Relaxed structures: Fm-3m Na2Te(111) on P63/mmc WSe2(0001)

3 cells of Na2Te(111) on 7 of WSe2(0001), with [1-21] along [5-4-10]; the film is strained by −1.3% and −1.3% in the plane and +1.0% along its normal. The learned potential PET-MAD placed the film on the substrate, for up to three pairs of terminations. DFT then relaxed up to 6 Å on each side of the interface, with the rest of the substrate held and the rest of the film rigid, and the same atoms of each slab alone.

The interface (30 Na, 56 Se, 15 Te and 28 W atoms), relaxed in r2SCAN+rVV10:
129
Lattice="-1.6497 8.5719 0 -6.5986 -5.7146 0 0 0 60.48" pbc="T T F"
Se -6.592 -1.912 7.82
Se -3.293 -1.912 7.82
Se -4.942 0.946 7.82
Se -1.643 0.946 7.82
Se -6.592 3.803 7.82
Se -3.293 3.803 7.82
Se -1.643 6.66 7.82
W -6.595 -3.817 9.483
W -4.945 -0.959 9.483
W -1.646 -0.959 9.483
W -6.595 1.898 9.483
W -3.296 1.898 9.483
W -4.945 4.755 9.483
W -1.646 4.755 9.483
Se -6.595 -1.912 11.144
Se -3.296 -1.912 11.144
Se -4.945 0.945 11.144
Se -1.646 0.945 11.144
Se -6.595 3.803 11.144
Se -3.296 3.803 11.144
Se -1.646 6.66 11.144
Se -6.599 -3.81 14.46
Se -4.949 -0.952 14.46
Se -1.65 -0.952 14.46
Se -6.599 1.905 14.46
Se -3.299 1.905 14.46
Se -4.949 4.762 14.46
Se -1.65 4.762 14.46
W -6.599 -1.905 16.126
W -3.299 -1.905 16.126
W -4.949 0.952 16.126
W -1.65 0.952 16.126
W -6.599 3.81 16.126
W -3.299 3.81 16.126
W -1.65 6.667 16.126
Se -6.599 -3.81 17.792
Se -4.949 -0.952 17.792
Se -1.65 -0.952 17.792
Se -6.599 1.905 17.792
Se -3.299 1.905 17.792
Se -4.949 4.762 17.792
Se -1.65 4.762 17.792
Se -6.599 -1.905 21.001
Se -3.299 -1.905 21.001
Se -4.949 0.952 21.001
Se -1.65 0.952 21.001
Se -6.599 3.81 21.001
Se -3.299 3.81 21.001
Se -1.65 6.667 21.001
W -6.599 -3.81 22.668
W -4.949 -0.952 22.668
W -1.65 -0.952 22.668
W -6.599 1.905 22.668
W -3.299 1.905 22.668
W -4.949 4.762 22.668
W -1.65 4.762 22.668
Se -6.599 -1.905 24.334
Se -3.299 -1.905 24.334
Se -4.949 0.952 24.334
Se -1.65 0.952 24.334
Se -6.599 3.81 24.334
Se -3.299 3.81 24.334
Se -1.65 6.667 24.334
Se -6.617 -3.803 27.614
Se -4.972 -0.945 27.605
Se -1.663 -0.944 27.604
Se -6.616 1.91 27.62
Se -3.314 1.909 27.614
Se -4.966 4.762 27.604
Se -1.668 4.765 27.614
W -6.616 -1.9 29.281
W -3.317 -1.901 29.259
W -4.959 0.951 29.28
W -1.667 0.955 29.281
W -6.616 3.824 29.279
W -3.319 3.814 29.28
W -1.676 6.667 29.279
Se -4.961 -0.952 30.941
Se -1.674 -0.95 30.941
Se -6.617 1.91 30.929
Se -4.966 4.774 30.94
Se -6.617 -3.802 30.954
Se -3.314 1.909 30.953
Se -1.67 4.766 30.953
Na -3.376 -1.895 33.798
Na -1.727 2.867 33.791
Na -6.676 1.915 33.925
Te -6.129 -0.951 34.803
Te -1.182 0.016 34.804
Te -4.468 3.819 34.804
Na -5.576 -3.791 35.915
Na -3.918 0.957 35.915
Na -2.284 5.718 35.915
Na -6.127 -0.945 37.963
Na -1.177 0.009 37.963
Na -4.475 3.816 37.963
Te -5.576 -3.802 39.052
Te -3.926 0.96 39.052
Te -2.276 5.722 39.052
Na -3.376 -1.898 40.12
Na -6.676 1.912 40.12
Na -1.727 2.864 40.12
Na -5.575 -3.802 42.193
Na -3.925 0.96 42.193
Na -2.276 5.722 42.193
Te -3.376 -1.897 43.262
Te -6.675 1.912 43.262
Te -1.726 2.865 43.262
Na -6.126 -0.945 44.331
Na -1.177 0.007 44.331
Na -4.476 3.817 44.331
Na -3.375 -1.897 46.403
Na -6.675 1.913 46.403
Na -1.726 2.865 46.403
Te -6.125 -0.945 47.472
Te -1.176 0.008 47.472
Te -4.476 3.817 47.472
Na -5.572 -3.799 48.545
Na -3.923 0.963 48.545
Na -2.273 5.725 48.545
Na -6.132 -0.952 50.594
Na -1.183 0.001 50.594
Na -4.483 3.811 50.594
Te -5.58 -3.807 51.716
Te -3.93 0.955 51.716
Te -2.281 5.717 51.716
Na -3.381 -1.901 52.63
Na -6.68 1.909 52.63
Na -1.731 2.861 52.63

The strained slab of Fm-3m Na2Te(111) alone (30 Na and 15 Te atoms), relaxed in r2SCAN+rVV10:
45
Lattice="-1.6497 8.5719 0 -6.5986 -5.7146 0 0 0 32" pbc="T T F"
Na -3.379 -1.892 6.642
Na -6.677 1.916 6.643
Na -1.728 2.87 6.641
Te -6.126 -0.94 7.547
Te -1.176 0.013 7.545
Te -4.476 3.824 7.541
Na -5.577 -3.797 8.658
Na -3.927 0.965 8.661
Na -2.277 5.727 8.662
Na -6.127 -0.952 10.71
Na -1.18 0.004 10.706
Na -4.477 3.814 10.697
Te -5.578 -3.805 11.781
Te -3.929 0.957 11.781
Te -2.279 5.72 11.781
Na -3.379 -1.9 12.849
Na -6.679 1.909 12.849
Na -1.73 2.862 12.849
Na -5.578 -3.804 14.922
Na -3.928 0.958 14.922
Na -2.279 5.72 14.922
Te -3.379 -1.9 15.991
Te -6.678 1.91 15.991
Te -1.729 2.862 15.991
Na -6.129 -0.948 17.06
Na -1.18 0.005 17.06
Na -4.479 3.814 17.06
Na -3.378 -1.9 19.133
Na -6.678 1.91 19.133
Na -1.729 2.863 19.133
Te -6.128 -0.948 20.202
Te -1.179 0.005 20.202
Te -4.479 3.815 20.202
Na -5.575 -3.802 21.275
Na -3.926 0.96 21.275
Na -2.276 5.723 21.275
Na -6.135 -0.954 23.323
Na -1.186 -0.002 23.323
Na -4.486 3.808 23.323
Te -5.583 -3.81 24.445
Te -3.933 0.952 24.445
Te -2.284 5.714 24.445
Na -3.383 -1.903 25.36
Na -6.683 1.906 25.36
Na -1.734 2.859 25.36
